Relaxed structures from a DFT study of these cases:
- Mo in place of one Rh atom 0.5 Å below the Si-terminated MnP-type RhSi(011) surface; axes b < a < c
- Mo in place of one Rh atom 0.8 Å below the Si-terminated MnP-type RhSi(011) surface; axes b < a < c
- Mo in place of one Rh atom 3.3 Å below the Si-terminated MnP-type RhSi(011) surface; axes b < a < c

They can include metastable forms, forms that only their symmetry keeps from distorting, and reference structures, such as a clean host or a free molecule. Many lattices were held, and may come from another functional. Learned potentials proposed many of the starting structures, and made any amorphous part.

A slab (1 Mo, 31 Rh and 32 Si atoms), relaxed in rev-vdW-DF2 with the first 20 atoms held:
64
Lattice="9.0261 0 0 -2.1576 8.7645 0 0 0 23.6" pbc="T T F"
Si 0.008 1.305 5.5
Si 6.682 4.062 5.5
Si 3.442 5.688 5.5
Si 1.09 8.444 5.5
Rh -0.078 3.615 6.226
Rh 4.418 3.594 6.226
Rh -1.174 7.976 6.226
Rh 3.356 7.998 6.226
Rh 2.271 1.739 6.491
Rh 6.801 1.761 6.491
Rh 1.209 6.143 6.491
Rh 5.705 6.121 6.491
Si 4.537 1.292 7.217
Si 2.185 4.05 7.217
Si -1.054 5.675 7.217
Si 5.619 8.432 7.217
Si 1.077 0.468 8.293
Si 7.751 3.225 8.293
Si 4.511 4.85 8.293
Si 2.159 7.607 8.293
Rh 1.013 2.772 9.046
Rh 5.501 2.73 9.052
Rh -0.087 7.109 9.057
Rh 4.446 7.153 9.058
Rh 3.342 0.877 9.279
Rh 7.897 0.921 9.276
Rh 2.311 5.297 9.293
Rh 6.784 5.255 9.28
Si 5.624 0.451 10.011
Si 3.269 3.179 10.012
Si 0.038 4.826 10.002
Si 6.703 7.57 9.984
Si -0.193 2.379 11.098
Si 5.587 4.002 11.098
Si 3.217 6.768 11.104
Si -0.005 8.397 11.099
Rh 2.066 1.942 11.834
Rh 6.566 1.906 11.811
Rh 0.958 6.298 11.821
Rh 5.493 6.329 11.797
Rh 4.398 0.071 12.043
Rh 8.947 0.085 12.001
Rh 7.839 4.436 12.03
Rh 3.366 4.455 12.039
Si 1.092 3.991 12.771
Si -1.275 6.754 12.774
Si 4.52 8.382 12.771
Si 4.373 2.41 12.895
Si 4.34 5.821 13.904
Si 0.927 1.435 13.955
Si 6.712 3.098 13.961
Si 1.182 7.539 13.957
Rh 7.703 0.915 14.524
Rh 2.07 5.339 14.524
Rh 3.255 1.095 14.572
Rh 6.677 5.45 14.565
Rh -0.076 3.534 14.766
Rh -1.076 7.942 14.798
Rh 3.405 7.889 14.795
Mo 4.537 3.61 15.104
Si -0.114 5.845 15.331
Si 5.674 7.438 15.348
Si 5.514 1.414 15.406
Si 2.159 3.084 15.401

A slab (1 Mo, 31 Rh and 32 Si atoms), relaxed in rev-vdW-DF2 with the first 20 atoms held:
64
Lattice="9.0261 0 0 -2.1576 8.7645 0 0 0 23.6" pbc="T T F"
Si 0.008 1.305 5.5
Si 6.682 4.062 5.5
Si 3.442 5.688 5.5
Si 1.09 8.444 5.5
Rh -0.078 3.615 6.226
Rh 4.418 3.594 6.226
Rh -1.174 7.976 6.226
Rh 3.356 7.998 6.226
Rh 2.271 1.739 6.491
Rh 6.801 1.761 6.491
Rh 1.209 6.143 6.491
Rh 5.705 6.121 6.491
Si 4.537 1.292 7.217
Si 2.185 4.05 7.217
Si -1.054 5.675 7.217
Si 5.619 8.432 7.217
Si 1.077 0.468 8.293
Si 7.751 3.225 8.293
Si 4.511 4.85 8.293
Si 2.159 7.607 8.293
Rh 5.5 2.73 9.054
Rh 1.014 2.771 9.056
Rh -0.084 7.111 9.066
Rh 4.45 7.153 9.055
Rh 3.344 0.876 9.277
Rh 7.896 0.922 9.279
Rh 2.306 5.303 9.288
Rh 6.776 5.261 9.262
Si 5.626 0.446 10
Si 3.26 3.184 10.002
Si 0.035 4.835 10.002
Si 6.708 7.572 9.989
Si -0.214 2.39 11.1
Si 5.57 4.012 11.097
Si 3.218 6.762 11.104
Si -0.004 8.381 11.112
Rh 2.052 1.94 11.815
Rh 6.548 1.92 11.815
Rh 5.502 6.324 11.784
Rh 0.96 6.29 11.86
Rh 4.402 0.055 12.021
Rh 8.943 0.09 12.007
Rh 3.337 4.475 12.045
Rh 7.821 4.451 12.004
Si 4.314 2.356 12.778
Si 1.044 3.963 12.794
Si -1.284 6.757 12.807
Si 4.527 8.377 12.76
Si 4.432 5.789 13.918
Si 0.919 1.455 13.97
Si 6.805 3.136 13.965
Si 1.129 7.516 14.005
Rh 7.675 0.944 14.539
Rh 3.254 1.062 14.545
Mo 2.128 5.343 14.594
Rh 6.714 5.44 14.571
Rh 4.521 3.531 14.805
Rh 3.417 7.879 14.774
Rh -1.138 7.984 14.819
Rh -0.006 3.514 14.878
Si 5.488 1.434 15.316
Si -0.12 5.881 15.372
Si 5.66 7.456 15.36
Si 2.259 2.998 15.473

A slab (1 Mo, 31 Rh and 32 Si atoms), relaxed in rev-vdW-DF2 with the first 20 atoms held:
64
Lattice="9.0261 0 0 -2.1576 8.7645 0 0 0 23.6" pbc="T T F"
Si 0.008 1.305 5.5
Si 6.682 4.062 5.5
Si 3.442 5.688 5.5
Si 1.09 8.444 5.5
Rh -0.078 3.615 6.226
Rh 4.418 3.594 6.226
Rh -1.174 7.976 6.226
Rh 3.356 7.998 6.226
Rh 2.271 1.739 6.491
Rh 6.801 1.761 6.491
Rh 1.209 6.143 6.491
Rh 5.705 6.121 6.491
Si 4.537 1.292 7.217
Si 2.185 4.05 7.217
Si -1.054 5.675 7.217
Si 5.619 8.432 7.217
Si 1.077 0.468 8.293
Si 7.751 3.225 8.293
Si 4.511 4.85 8.293
Si 2.159 7.607 8.293
Rh -0.103 7.111 9.031
Rh 4.464 7.145 9.03
Rh 5.499 2.729 9.065
Rh 1.018 2.775 9.055
Rh 3.353 0.868 9.302
Rh 7.893 0.931 9.279
Rh 2.3 5.318 9.259
Rh 6.779 5.253 9.271
Si 5.639 0.43 10.042
Si 3.263 3.197 9.997
Si 0.043 4.835 10.005
Si 6.689 7.567 9.993
Si -0.219 2.39 11.105
Si 5.581 4.019 11.099
Si 3.236 6.806 11.104
Si -0.049 8.401 11.064
Rh 6.541 1.947 11.841
Rh 2.056 1.969 11.812
Rh 0.928 6.294 11.804
Rh 5.525 6.307 11.816
Rh 8.95 0.097 12.016
Rh 7.841 4.437 12.022
Rh 3.325 4.503 12.009
Mo 4.331 0.07 12.15
Si 4.547 8.364 12.738
Si 4.312 2.466 12.812
Si 1.075 4.018 12.804
Si -1.267 6.746 12.786
Si 0.939 1.429 13.957
Si 6.788 3.139 13.967
Si 4.36 5.767 13.951
Si 1.166 7.453 14.018
Rh 7.697 0.931 14.534
Rh 3.265 1.045 14.595
Rh 2.11 5.297 14.617
Rh 6.707 5.444 14.567
Rh -0.023 3.512 14.838
Rh -1.075 7.934 14.826
Rh 3.387 7.89 14.766
Rh 4.522 3.539 14.889
Si 5.515 1.436 15.318
Si 5.677 7.451 15.287
Si 2.244 3.057 15.374
Si -0.108 5.82 15.392
